Relaxed surfaces of BaS3 (P-421m)

Miller indices refer to the conventional cell with roughly a = 7.0 Å, c = 4.2 Å. A slab's termination, or an adsorbate's site, needn't be the most stable one. Unless it was free, the lattice is the bulk crystal's, which may come from another functional.

A (101) slab (6 Ba and 18 S atoms), relaxed in r2SCAN:
24
Lattice="6.9239 0 0 0 8.0998 0 0 0 25.8829" pbc="T T F"
S 1.194 7.571 7.883
Ba 0.001 2.227 8.697
S 3.51 2.621 9.146
S 5.76 5.359 9.137
S 2.239 4.226 9.424
S 0.068 6.999 9.525
Ba 3.389 7.189 10.169
S 4.651 2.089 10.807
S 1.231 1.464 11.55
Ba 6.91 4.426 12.041
S 3.434 4.793 12.754
S 5.688 7.411 12.814
S 6.896 0.972 13.129
S 2.226 6.454 13.069
Ba 3.448 1.34 13.841
S 4.693 4.301 14.333
S 1.19 3.676 15.076
Ba 6.851 6.676 15.714
S 3.53 6.866 16.358
S 5.701 1.54 16.459
S 2.298 0.406 16.746
S 0.048 3.144 16.737
Ba 3.463 3.538 17.186
S 4.656 6.294 18

A (001) slab (6 Ba and 18 S atoms), relaxed in r2SCAN:
24
Lattice="6.9239 0 0 0 6.9239 0 0 0 28.1932" pbc="T T F"
S 2.248 1.214 8.04
S 4.676 5.71 8.04
S 3.462 0 9.214
Ba 0 0 9.846
Ba 3.462 3.462 9.846
S 0 3.462 10.698
S 5.681 2.219 11.797
S 1.243 4.705 11.797
S 2.221 1.241 12.155
S 4.703 5.683 12.155
S 3.462 0 13.269
Ba 0 0 14.097
Ba 3.462 3.462 14.097
S 0 3.462 14.924
S 5.683 2.221 16.038
S 1.241 4.703 16.038
S 2.219 1.243 16.396
S 4.705 5.681 16.396
S 3.462 0 17.495
Ba 0 0 18.347
Ba 3.462 3.462 18.347
S 0 3.462 18.979
S 5.71 2.248 20.153
S 1.214 4.676 20.153

A (102) slab (12 Ba and 36 S atoms), relaxed in r2SCAN with the first 20 atoms held:
48
Lattice="6.9239 0 0 0 14.4716 0 0 0 29.3839" pbc="T T F"
Ba 3.462 5.754 12.178
S 5.685 11.836 12.641
S 2.223 10.831 12.72
Ba 0 2.442 13.184
S 4.701 8.461 13.44
S 0 13.346 13.352
S 1.239 7.581 13.933
S 3.462 2.696 14.021
Ba 3.462 13.6 14.189
S 2.223 4.206 14.731
S 5.685 5.211 14.652
Ba 0 10.288 15.195
S 0 6.721 15.363
S 4.701 1.835 15.451
S 1.239 0.956 15.944
S 3.462 10.542 16.032
Ba 3.462 6.975 16.2
S 2.223 12.052 16.742
S 5.685 13.057 16.663
Ba 0 3.662 17.206
S 1.182 13.12 8.056
S 5.707 10.745 8.747
Ba 0.038 1.235 9.386
S 0.001 12.237 9.526
S 3.545 1.506 9.967
S 1.275 6.526 9.995
Ba 3.449 12.418 10.148
S 2.266 2.97 10.646
S 5.786 4.129 10.664
Ba 6.9 9.091 11.167
S 4.695 0.576 11.44
S 0.097 5.626 11.441
S 3.468 9.328 12.019
S 1.261 14.225 11.956
S 0.006 0.089 17.365
S 4.723 9.663 17.428
S 3.559 3.791 17.943
S 1.233 8.84 17.943
Ba 3.438 0.325 18.217
S 2.324 5.288 18.72
S 5.728 6.447 18.738
Ba 6.911 11.471 19.236
S 4.736 2.891 19.389
S 0.083 7.911 19.417
S 3.463 11.651 19.858
Ba 3.5 8.182 19.998
S 2.245 13.144 20.637
S 4.644 10.769 21.328

A (100) slab (4 Ba and 12 S atoms), relaxed in r2SCAN:
16
Lattice="4.2032 0 0 0 6.9239 0 0 0 28.663" pbc="T T F"
S 2.052 4.887 7.874
S 0.926 3.586 9.003
Ba 0.032 6.799 9.34
S 2.04 2.272 10.24
S 2.22 5.631 11.416
Ba 0.031 3.364 12.535
S 3.339 6.872 12.659
S 2.217 1.208 13.855
S 1.987 4.67 14.808
S 0.864 3.41 16.004
Ba 4.173 6.826 16.128
S 1.983 2.169 17.247
S 2.164 5.734 18.423
Ba 4.171 3.337 19.323
S 3.277 0.124 19.66
S 2.151 1.425 20.789

A (111) slab (8 Ba and 24 S atoms), relaxed in r2SCAN with the first 13 atoms held:
32
Lattice="8.0998 0 0 2.1812 7.8006 0 0 0 27.6494" pbc="T T F"
S 5.465 7.219 11.382
Ba 3.737 2.836 12.312
Ba 8.878 6.736 12.312
S 0.69 1.398 12.394
S 6.672 4.189 12.394
S 7.151 2.353 13.243
S 5.943 7.582 13.371
S 1.644 4.32 14.278
S 3.283 5.564 14.571
Ba 1.556 1.181 15.501
Ba 6.697 5.081 15.501
S 4.491 2.534 15.583
S 8.79 7.543 15.583
S 5.842 7.505 8.038
S 5.304 0.952 8.189
S 2.838 3.065 9.208
S 8.857 5.808 9.208
Ba 0.839 0.648 9.256
Ba 5.991 4.534 9.256
S 5.914 1.415 10.145
S 1.254 4.024 10.144
S 3.823 5.973 11.085
S 4.967 0.696 16.448
S 3.768 5.931 16.554
S 7.575 2.675 17.568
S 1.135 3.934 17.815
Ba 4.408 3.507 18.571
Ba 9.705 7.201 18.571
S 2.296 0.867 18.704
S 6.594 5.878 18.704
S 5.008 6.872 19.596
S 1.652 4.326 19.77

A (101) slab (10 Ba and 30 S atoms), relaxed in r2SCAN with the first 16 atoms held:
40
Lattice="6.9239 0 0 0 8.0998 0 0 0 33.0689" pbc="T T F"
S 0 0.949 13.092
S 2.223 6.456 13.104
Ba 3.462 1.403 13.84
S 4.701 4.338 14.39
S 1.239 3.608 15.086
Ba 0 6.543 15.636
S 5.685 1.491 16.371
S 3.462 6.998 16.384
S 2.223 0.537 16.697
S 0 3.13 16.685
Ba 3.462 3.584 17.433
S 4.701 6.519 17.983
S 1.239 5.79 18.679
Ba 0 0.625 19.229
S 3.462 1.079 19.977
S 5.685 3.672 19.964
S 1.208 7.57 7.88
Ba 0.015 2.228 8.683
S 3.522 2.629 9.146
S 5.774 5.36 9.135
S 2.249 4.231 9.434
S 0.079 7.003 9.523
Ba 3.397 7.191 10.176
S 4.669 2.095 10.8
S 1.255 1.457 11.516
Ba 6.912 4.409 12.039
S 3.457 4.81 12.795
S 5.688 7.407 12.774
S 2.227 2.72 20.295
S 6.919 5.317 20.273
Ba 3.45 5.719 21.03
S 4.717 0.571 21.553
S 1.207 8.032 22.268
Ba 6.859 2.937 22.893
S 3.541 3.125 23.546
S 5.711 5.897 23.635
S 2.312 4.768 23.933
S 0.061 7.498 23.923
Ba 3.477 7.899 24.386
S 4.67 2.558 25.188
